Relaxed structures from a DFT study of one Xe atom in hydrogenated amorphous silicon carbonitride (SiCN:H) with 39% H (modelled as Si36N22C28H54)

They can include metastable forms, forms that only their symmetry keeps from distorting, and reference structures, such as a clean host or a free molecule. Many lattices were held, and may come from another functional. Learned potentials proposed many of the starting structures, and made any amorphous part.

A cell of the film with one added Xe (28 C, 54 H, 22 N, 36 Si and 1 Xe atoms), relaxed in r2SCAN+rVV10:
141
Lattice="11.5256 -0.1591 -0.205 -0.1579 11.5632 0.3042 -0.2046 0.3051 11.4798" pbc="T T T"
C 0.6 6.866 0.214
H 10.494 8.91 0.235
H -0.046 3.488 0.297
C 5.869 3.805 0.282
C 5.487 7.556 0.347
Si 0.417 8.742 0.309
Si 5.92 1.954 0.386
H 8.127 1.128 0.53
H 4.882 4.169 0.599
H 1.58 6.601 0.626
Si 10.808 5.578 0.724
H 5.271 6.536 0.699
H 6.614 4.276 0.934
C 11.441 3.83 1.069
N 2.225 2.065 1.53
H 10.629 3.331 1.622
N 5.673 10.333 1.576
N 1.226 9.409 1.72
Si 2.923 9.665 1.7
H 2.557 4.595 1.759
H 8.992 6.169 1.933
Si 5.58 8.61 1.931
N 5.587 1.454 1.985
H 7.83 8.356 2.035
Si 1.523 3.592 2.15
N 9.995 6.212 2.12
H 9.971 9.072 2.17
H 3.567 7.348 2.303
H 4.933 2.146 2.356
H 1.515 6.307 2.631
N 3.329 11.142 2.576
C 3.856 8.336 2.71
N 7.08 8.317 2.727
Si 5.06 11.393 2.748
Si 2.473 0.87 2.806
H 7.565 5.326 2.781
H 0.01 0.506 2.878
H 4.646 4.822 3.058
C 10.453 8.912 3.141
H 6.69 2.745 3.255
Si 0.614 9.728 3.327
H 8.275 0.942 3.391
H 9.049 3.482 3.615
Si 10.269 7.101 3.583
C 0.725 11.596 3.659
H 9.89 9.519 3.844
Si 1.5 5.806 4.024
N 3.332 1.744 4.091
C 1.229 3.915 4.091
C 6.247 2.877 4.241
Si 7.903 5.502 4.221
Si 7.613 0.128 4.449
H 0.756 0.176 4.435
Si 5.261 4.439 4.36
Si 7.595 8.532 4.354
Si 3.098 8.217 4.455
N 1.428 8.769 4.538
C 5.639 11.311 4.467
Si 5.016 1.445 4.629
C 9.047 3.947 4.618
C 8.731 7.094 4.616
N 8.193 10.127 4.834
C -0.023 6.382 4.903
N 2.858 6.493 4.857
Si 10.988 4.378 4.951
N 6.338 5.646 4.969
Si 2.579 3.003 5.15
N 6.201 8.39 5.315
H 9.067 10.135 5.352
Si 7.658 2.882 5.51
C 4.043 4.088 5.681
H 9.066 6.994 5.654
Si 5.409 9.879 5.708
N 7.726 1.14 5.917
Si 0.699 7.869 5.889
C 3.739 9.225 5.9
H 2.979 10.001 5.984
Si 6.05 6.891 6.141
H 9.955 8.802 6.18
H 11.289 3.913 6.329
Si 3.374 5.644 6.318
H 2.323 11.442 6.306
C 4.876 1.406 6.416
Xe 10.723 0.325 6.586
C 10.835 8.439 6.7
H 1.043 2.103 6.937
C 2.103 2.327 6.899
Si 6.442 0.698 7.048
Si 3.172 0.78 6.95
Si 5.07 3.181 6.967
N 4.54 6.735 6.958
C 6.91 3.651 7.05
H 7.053 4.729 7.092
H 7.13 6.82 7.165
N 1.872 7.77 7.236
H 10.489 7.614 7.342
Si 3.583 8.134 7.387
H 11.219 9.22 7.353
C 6.059 10.447 7.355
N 2.358 5.071 7.617
H 6.954 9.868 7.625
H 7.31 3.235 7.976
H 1.364 7.65 8.11
H 1.969 5.769 8.236
Si 2.606 3.496 8.308
N 4.296 3.125 8.523
N 6.367 1.299 8.693
Si 4.898 10.301 8.795
N 4.128 8.731 8.931
C 3.45 11.572 8.88
Si 4.657 1.549 9.166
H 9.014 10.852 9.216
H 9.644 0.923 9.44
H 0.932 8.925 9.442
H -0.177 10.272 9.654
Si 7.248 0.482 9.937
H 9.666 5.285 9.977
C 8.873 11.613 9.988
C 2.028 3.464 10.129
C 0.709 9.784 10.079
H 0.93 3.487 10.195
Si 2.18 10.935 10.223
C 5.974 10.566 10.307
H 2.376 4.451 10.485
H 8.845 6.703 10.642
H 0.447 6.898 10.627
H 2.877 7.275 10.645
Si 3.87 8.378 10.649
N 1.627 0.717 10.724
H 5.83 4.445 10.732
H 6.431 9.655 10.696
H 0.633 0.67 10.924
C 9.267 5.723 10.9
H 9.245 11.187 10.93
C 4.359 1.398 10.97
H 8.444 5.079 11.23
N 7.184 1.528 11.316
Si 2.537 2.04 11.32
H 6.256 7.782 11.325
C 3.255 9.979 11.401
Si 4.724 11.086 11.551

A cell of the film with one added Xe (28 C, 54 H, 22 N, 36 Si and 1 Xe atoms), relaxed in r2SCAN+rVV10:
141
Lattice="11.5422 -0.4428 -0.017 -0.4551 11.1188 -0.7802 -0.0184 -0.7588 11.5805" pbc="T T T"
H 0.403 0.954 -0.062
Si 1.498 5.254 0.026
Si 5.454 7.42 -0.029
Si 2.522 2.32 0.084
N 11.326 4.275 0.107
H 2.978 7.942 0.2
Si 4.738 4.522 0.264
H 4.434 0.862 0.375
N 5.609 3.066 0.577
H 6.045 8.629 0.594
H 1.509 6.564 0.738
Si 11.207 2.69 0.821
C 2.806 4.094 0.817
H 2.994 0.026 0.939
H 9.772 2.308 0.926
C 3.529 0.985 0.977
H 10.684 10.471 0.977
Si 7.704 5.456 1.097
C 5.788 5.919 1.07
H 8.406 7.739 1.415
H 1.35 0.017 1.823
H 9.597 6.661 2.071
C 8.516 6.849 2.053
Si 6.234 3.109 2.152
N 7.764 3.996 2.155
H 4.495 9.253 2.178
H 0.078 10.264 2.34
C 0.452 -0.007 2.434
C 0.438 3.162 2.502
Si 2.174 3.851 2.596
H 6.944 9.103 2.576
H 2.877 10.291 2.615
Si 4.036 1.33 2.736
H 9.386 1.092 2.889
N 5.872 1.595 2.926
Si 5.505 5.801 2.964
H -0.165 3.844 3.112
N 5.172 4.115 3.088
H 10.367 4.995 3.143
H 1.218 5.893 3.182
N 6.61 8.499 3.326
Si 0.114 1.563 3.398
N 3.112 2.668 3.442
N 4.32 6.991 3.532
Si 4.89 8.632 3.455
N 1.99 5.335 3.554
N 9.958 1.066 3.736
Si 7.774 7.278 3.724
N 3.556 0.077 3.788
Si 8.12 4.399 3.879
H -0.034 7.559 4.027
H 7.206 10.384 4.026
C 9.898 4.992 4.135
H 10.535 9.666 4.104
C 6.879 5.786 4.291
Si 4.302 3.393 4.444
Si 3.114 6.223 4.52
Si 6.516 1.618 4.588
H 0.839 1.608 4.68
H 10.393 4.203 4.717
N 9.023 7.682 4.822
N 4.257 9.561 4.8
Si 10.396 6.64 4.893
C 7.88 2.913 4.967
C -0.412 10.266 5.021
Si 9.056 1.371 5.16
H 9.074 8.596 5.248
C 7.579 0.247 5.251
H 0.055 9.322 5.31
Si 4.054 0.102 5.422
C 4.076 4.93 5.437
H 0.87 -0.183 5.544
C 4.962 1.888 5.529
N 2.551 7.397 5.734
Si 5.797 5.653 5.87
H 6.364 8.057 5.948
Si 3.945 8.455 6.147
H 11.183 1.653 6.202
H 1.034 4.512 6.201
H 7.237 0.111 6.286
C 5.566 7.464 6.42
H 3.008 0.167 6.472
H 7.911 9.695 6.493
C 10.23 1.263 6.609
C 11.01 6.655 6.669
Si 7.885 3.467 6.782
Si 1.328 6.863 6.935
H 10.719 7.665 7.005
Si 3.288 4.755 7.068
C 1.477 5.037 7.058
Si 10.713 -0.449 7.198
Si 5.177 2.676 7.195
C 8.737 9.879 7.184
N 9.504 3.958 7.27
C 6.298 4.335 7.275
H 7.778 2.141 7.474
H 5.727 7.561 7.498
H 4.47 10.349 7.569
N 3.624 3.202 7.711
H 8.954 8.95 7.722
C 3.745 9.527 7.661
H 2.751 9.963 7.785
Si 9.997 5.532 7.855
H 7.947 6.765 7.895
H 1.42 -0.308 7.995
Si 10.133 2.454 8.022
H 5.701 1.728 8.218
N 4.072 5.819 8.253
C 0.51 -0.027 8.543
N 8.679 6.398 8.499
N 1.817 7.346 8.549
H -0.158 10.27 8.462
N 0.263 2.869 8.626
H 3.984 8.97 8.57
H 8.821 -0.514 8.7
Si 0.8 4.501 8.716
Si 5.522 5.074 8.928
H 1.431 8.183 8.972
H 3.448 0.937 9.338
Si 3.371 3.327 9.415
C 10.901 5.043 9.362
H 6.251 7.337 9.396
Si 0.952 1.507 9.489
Si 2.929 6.337 9.455
H 8.227 2.386 9.722
C 9.321 2.357 9.7
C 2.809 1.665 9.844
C 2.149 4.682 9.897
H -0.236 6.358 9.91
C 6.359 6.392 9.954
N 4.86 3.92 10.108
H 9.648 1.446 10.215
Si 8.177 6.217 10.153
Si 10.007 3.92 10.568
H 3.867 8.234 10.711
H 8.764 7.361 10.907
C 3.691 7.173 10.962
N 8.536 4.755 11.108
C 0.639 1.251 11.358
H 6.089 1.919 11.365
Xe 7.583 -0.78 11.48

A cell of the film with one added Xe (28 C, 54 H, 22 N, 36 Si and 1 Xe atoms), relaxed in r2SCAN+rVV10:
141
Lattice="11.5422 -0.4428 -0.017 -0.4551 11.1188 -0.7802 -0.0184 -0.7588 11.5805" pbc="T T T"
Xe 0.064 9.011 -0.169
Si 5.451 7.411 -0.072
H 0.418 0.927 -0.021
Si 1.511 5.213 -0.007
Si 2.544 2.291 0.062
N 11.334 4.248 0.084
Si 4.754 4.503 0.227
H 2.973 7.855 0.181
H 4.465 0.828 0.337
N 5.639 3.058 0.547
H 6.045 8.649 0.505
H 1.551 6.498 0.734
Si 11.225 2.674 0.829
C 2.836 4.069 0.774
H 3.018 0.003 0.91
C 3.561 0.958 0.941
H 9.794 2.274 0.95
C 5.796 5.916 1.041
Si 7.715 5.462 1.088
H 8.43 7.74 1.412
H 1.507 0.377 2.069
Si 6.249 3.108 2.127
N 7.775 3.999 2.146
H 9.605 6.649 2.077
C 8.527 6.849 2.051
H 11.326 -0.415 2.159
H 4.493 9.224 2.15
C 0.454 3.28 2.5
H 6.938 9.07 2.529
Si 2.212 3.873 2.552
H 2.891 10.291 2.574
H 0.422 10.551 2.641
Si 4.066 1.32 2.696
C 0.678 0.273 2.758
H 9.522 1.351 2.942
N 5.891 1.593 2.892
Si 5.508 5.794 2.94
H -0.122 4.067 2.992
N 5.172 4.108 3.056
H 10.333 5.02 3.136
H 1.255 5.905 3.134
N 6.609 8.485 3.296
N 3.115 2.652 3.397
Si 4.892 8.622 3.434
N 2.025 5.349 3.51
N 4.332 6.983 3.518
Si 0.194 1.832 3.609
N 3.618 0.062 3.75
Si 7.768 7.272 3.716
N 10.027 1.231 3.822
Si 8.113 4.393 3.878
H 7.267 10.417 3.852
H -0.06 7.575 4.02
C 9.883 4.996 4.136
H 10.456 9.751 4.117
C 6.873 5.777 4.274
Si 4.301 3.375 4.41
Si 3.128 6.216 4.501
Si 6.517 1.606 4.558
H 10.396 4.204 4.697
N 8.998 7.677 4.835
N 4.256 9.543 4.783
H 0.831 2.056 4.928
Si 10.377 6.643 4.892
C 7.854 2.911 4.966
C 11.045 9.863 5.029
C 7.586 0.223 5.174
Si 9.034 1.386 5.195
H 9.059 8.604 5.231
H 0.015 9.365 5.261
Si 4.061 0.085 5.394
C 4.074 4.907 5.409
C 4.962 1.866 5.499
H 0.755 -0.086 5.62
N 2.545 7.376 5.708
Si 5.788 5.635 5.852
H 6.351 8.036 5.932
Si 3.935 8.437 6.128
H 7.232 -0.033 6.179
H 1.027 4.472 6.158
H 11.114 1.572 6.282
H 2.99 0.149 6.42
C 5.553 7.445 6.404
H 7.824 9.658 6.597
C 10.146 1.212 6.679
C 11.004 6.628 6.656
Si 7.858 3.446 6.775
Si 1.321 6.822 6.903
Si 3.277 4.719 7.034
C 1.466 4.992 7.019
H 10.729 7.636 7.014
Si 5.167 2.649 7.166
Si 10.624 -0.493 7.27
N 9.477 3.921 7.264
C 6.28 4.316 7.254
C 8.672 9.806 7.271
H 7.733 2.119 7.462
H 5.715 7.539 7.481
C 3.721 9.511 7.638
H 4.443 10.335 7.551
N 3.611 3.166 7.678
H 8.912 8.847 7.742
H 2.725 9.944 7.749
Si 9.99 5.493 7.835
H 7.984 6.79 7.892
H 1.339 -0.402 8.032
Si 10.092 2.426 8.053
H 5.683 1.699 8.19
N 4.058 5.784 8.218
N 8.694 6.381 8.497
N 1.816 7.307 8.508
H -0.228 10.232 8.533
C 0.447 -0.087 8.591
N 0.239 2.811 8.623
H 3.951 8.957 8.551
Si 0.792 4.439 8.676
H 8.786 -0.635 8.846
Si 5.507 5.043 8.891
H 1.461 8.166 8.909
H 3.427 0.898 9.305
C 10.9 4.972 9.314
Si 3.363 3.289 9.383
Si 2.919 6.298 9.421
H 6.24 7.303 9.354
Si 0.932 1.46 9.497
C 9.286 2.344 9.728
H 8.193 2.399 9.743
C 2.795 1.627 9.816
H -0.202 6.277 9.829
C 2.139 4.643 9.858
C 6.338 6.355 9.911
N 4.854 3.886 10.071
Si 8.149 6.209 10.136
H 9.593 1.427 10.246
Si 10.008 3.903 10.56
H 3.81 8.2 10.708
C 3.676 7.128 10.936
H 8.623 7.396 10.895
N 8.556 4.772 11.102
H 6.116 1.893 11.341
C 0.655 1.221 11.381

A cell of the film with one added Xe (28 C, 54 H, 22 N, 36 Si and 1 Xe atoms), relaxed in r2SCAN+rVV10:
141
Lattice="11.5422 -0.4428 -0.017 -0.4551 11.1188 -0.7802 -0.0184 -0.7588 11.5805" pbc="T T T"
Xe 0.107 9.009 -0.166
Si 5.474 7.42 -0.082
H 0.44 0.936 -0.034
Si 1.535 5.221 -0.018
Si 2.567 2.299 0.05
N -0.184 4.7 0.089
Si 4.777 4.512 0.216
H 2.998 7.856 0.173
H 4.486 0.833 0.327
N 5.662 3.066 0.536
H 6.068 8.657 0.496
H 1.578 6.504 0.728
Si 11.248 2.683 0.817
C 2.859 4.076 0.764
H 3.038 0.011 0.904
C 3.583 0.965 0.931
H 9.817 2.284 0.936
C 5.819 5.924 1.03
Si 7.738 5.469 1.077
H 8.449 7.748 1.399
H 1.495 0.39 2.029
C 8.548 6.858 2.039
Si 6.272 3.117 2.116
N 7.797 4.007 2.135
H 9.627 6.66 2.065
H 4.516 9.233 2.14
H 11.331 -0.45 2.199
C 0.477 3.287 2.489
Si 2.235 3.881 2.542
H 6.958 9.072 2.508
H 2.921 10.298 2.561
H 0.497 10.57 2.642
Si 4.088 1.329 2.686
C 0.699 0.274 2.755
H 9.542 1.375 2.931
N 5.913 1.602 2.881
Si 5.531 5.803 2.929
H -0.1 4.072 2.983
N 5.194 4.116 3.045
H 10.357 5.029 3.125
H 1.277 5.913 3.123
N 6.632 8.495 3.283
N 3.137 2.661 3.387
Si 4.915 8.631 3.423
N 2.047 5.358 3.5
N 4.354 6.992 3.506
Si 0.215 1.839 3.597
N 3.641 0.071 3.74
Si 7.791 7.281 3.704
N 10.047 1.246 3.81
H 7.29 10.429 3.831
Si 8.136 4.402 3.867
H -0.039 7.585 4.008
C 9.906 5.005 4.125
H 10.479 9.768 4.103
C 6.896 5.787 4.263
Si 4.324 3.384 4.4
Si 6.539 1.615 4.548
Si 3.151 6.225 4.49
H 10.419 4.212 4.686
N 9.021 7.687 4.823
N 4.279 9.552 4.772
H 0.849 2.063 4.917
Si 10.4 6.652 4.88
C 7.876 2.92 4.955
C 11.067 9.874 5.015
C 7.609 0.231 5.16
Si 9.055 1.396 5.184
H 9.088 8.618 5.208
H 0.036 9.375 5.242
Si 4.084 0.094 5.383
C 4.097 4.916 5.399
C 4.984 1.875 5.489
H 0.777 -0.074 5.611
N 2.568 7.385 5.698
Si 5.812 5.644 5.841
H 6.375 8.046 5.921
H 1.05 4.482 6.147
Si 3.959 8.446 6.118
H 7.255 -0.033 6.164
H 11.136 1.582 6.27
H 3.013 0.157 6.41
C 5.577 7.454 6.393
C 11.027 6.637 6.645
H 7.849 9.665 6.582
C 10.168 1.221 6.667
Si 7.88 3.456 6.764
Si 1.344 6.832 6.892
Si 3.301 4.729 7.024
C 1.49 5.002 7.009
H 10.75 7.644 7.002
Si 5.19 2.659 7.156
C 6.303 4.325 7.244
Si 10.647 -0.484 7.258
N 9.5 3.929 7.252
C 8.694 9.816 7.259
H 7.754 2.128 7.45
H 5.74 7.549 7.47
H 4.467 10.345 7.539
C 3.746 9.52 7.628
N 3.634 3.176 7.668
H 8.933 8.858 7.733
H 2.749 9.951 7.742
Si 10.012 5.501 7.823
H 8.004 6.794 7.879
H 1.365 -0.39 8.017
Si 10.116 2.435 8.041
H 5.706 1.708 8.18
N 4.081 5.794 8.208
N 8.715 6.387 8.483
N 1.839 7.317 8.497
H 3.981 8.966 8.54
H -0.201 10.242 8.52
C 0.472 -0.077 8.578
N 0.263 2.821 8.61
Si 0.815 4.449 8.665
H 8.805 -0.622 8.831
Si 5.53 5.054 8.881
H 1.486 8.178 8.897
H 3.451 0.908 9.292
C 10.922 4.982 9.302
H 6.265 7.313 9.344
Si 3.386 3.3 9.373
Si 2.942 6.309 9.41
Si 0.956 1.47 9.485
H 8.217 2.406 9.732
C 9.31 2.353 9.717
C 2.818 1.637 9.804
C 2.162 4.653 9.847
H -0.179 6.287 9.816
C 6.362 6.365 9.901
N 4.877 3.896 10.061
Si 8.174 6.218 10.124
H 9.62 1.436 10.232
Si 10.031 3.912 10.548
H 3.828 8.209 10.704
C 3.699 7.136 10.927
H 8.653 7.404 10.882
N 8.579 4.78 11.091
H 6.139 1.902 11.33
C 0.678 1.23 11.369

A cell of the film with one added Xe (28 C, 54 H, 22 N, 36 Si and 1 Xe atoms), relaxed in r2SCAN+rVV10:
141
Lattice="11.5422 -0.4428 -0.017 -0.4551 11.1188 -0.7802 -0.0184 -0.7588 11.5805" pbc="T T T"
H 0.366 0.952 -0.067
Xe 7.721 -0.019 0.013
Si 1.474 5.249 0.017
Si 5.425 7.413 -0.038
Si 2.494 2.313 0.075
N 11.302 4.274 0.1
H 2.95 7.932 0.191
Si 4.711 4.513 0.255
H 4.407 0.852 0.365
N 5.582 3.057 0.568
H 6.013 8.623 0.585
H 1.488 6.558 0.73
Si 11.18 2.69 0.815
C 2.779 4.086 0.808
H 2.966 0.019 0.932
H 9.745 2.318 0.923
C 3.502 0.977 0.968
H 10.654 10.472 0.962
Si 7.676 5.448 1.088
C 5.76 5.911 1.06
H 8.379 7.732 1.405
H 1.321 0.005 1.816
C 8.488 6.842 2.044
Si 6.207 3.101 2.143
N 7.737 3.989 2.147
H 9.569 6.654 2.061
H 4.467 9.246 2.169
H 0.038 10.256 2.329
C 0.42 -0.014 2.424
C 0.412 3.157 2.496
Si 2.148 3.844 2.588
H 6.918 9.101 2.57
H 2.85 10.284 2.606
Si 4.009 1.323 2.727
H 9.359 1.083 2.883
N 5.846 1.587 2.917
Si 5.478 5.793 2.955
H 11.353 3.396 3.092
N 5.146 4.108 3.079
H 10.34 4.989 3.136
H 1.191 5.886 3.172
N 6.582 8.493 3.317
Si 0.086 1.557 3.389
N 3.086 2.661 3.434
Si 4.863 8.625 3.446
N 1.964 5.329 3.544
N 4.293 6.985 3.522
N 9.931 1.06 3.729
Si 7.746 7.272 3.714
N 3.528 0.071 3.778
Si 8.092 4.392 3.871
H -0.062 7.554 4.019
H 7.177 10.375 4.024
C 9.87 4.986 4.128
H 10.507 9.662 4.1
C 6.851 5.78 4.281
Si 4.275 3.386 4.434
Si 3.087 6.217 4.511
Si 6.489 1.611 4.579
H 0.813 1.598 4.671
H 10.365 4.197 4.71
N 8.994 7.676 4.813
N 4.229 9.554 4.79
Si 10.367 6.635 4.884
C 7.852 2.906 4.959
C -0.442 10.261 5.019
C 7.551 0.24 5.244
Si 9.028 1.365 5.152
H 9.045 8.59 5.239
H 0.023 9.316 5.308
Si 4.026 0.095 5.413
C 4.049 4.923 5.427
H 0.841 -0.188 5.546
C 4.935 1.881 5.52
N 2.523 7.39 5.724
Si 5.77 5.646 5.861
H 6.336 8.05 5.938
Si 3.918 8.449 6.138
H 11.155 1.643 6.196
H 1.006 4.504 6.191
H 7.209 0.111 6.28
C 5.538 7.458 6.41
H 2.98 0.161 6.463
H 7.875 9.693 6.483
C 10.2 1.256 6.603
C 10.982 6.649 6.66
Si 7.857 3.46 6.773
Si 1.3 6.856 6.925
C 1.449 5.029 7.048
H 10.692 7.659 6.997
Si 3.26 4.748 7.058
Si 10.68 -0.456 7.195
Si 5.149 2.669 7.185
C 8.7 9.873 7.176
N 9.476 3.951 7.261
C 6.27 4.328 7.265
H 7.751 2.135 7.466
H 5.7 7.554 7.488
H 4.44 10.344 7.559
N 3.596 3.195 7.702
H 8.915 8.939 7.708
C 3.717 9.521 7.652
Si 9.97 5.525 7.846
H 2.723 9.953 7.778
H 7.918 6.756 7.886
H 1.381 -0.332 8.004
Si 10.104 2.449 8.014
H 5.673 1.721 8.208
N 4.044 5.813 8.243
C 0.471 -0.036 8.545
N 8.65 6.391 8.49
N 1.79 7.34 8.539
H -0.21 10.271 8.47
N 0.235 2.863 8.618
H 3.959 8.963 8.56
H 8.784 -0.525 8.698
Si 0.773 4.494 8.707
Si 5.495 5.068 8.918
H 1.392 8.168 8.967
H 3.416 0.929 9.329
Si 3.343 3.32 9.405
C 10.873 5.037 9.353
Si 2.901 6.33 9.445
H 6.223 7.331 9.387
Si 0.921 1.501 9.483
H 8.201 2.377 9.718
C 9.296 2.35 9.693
C 2.779 1.658 9.835
C 2.122 4.675 9.887
H -0.263 6.351 9.901
C 6.331 6.385 9.946
N 4.831 3.913 10.098
Si 8.149 6.209 10.144
H 9.626 1.439 10.207
Si 9.98 3.914 10.56
H 3.837 8.226 10.704
H 8.742 7.347 10.899
C 3.662 7.165 10.953
N 8.507 4.745 11.099
C 0.608 1.247 11.352
H 6.061 1.906 11.356
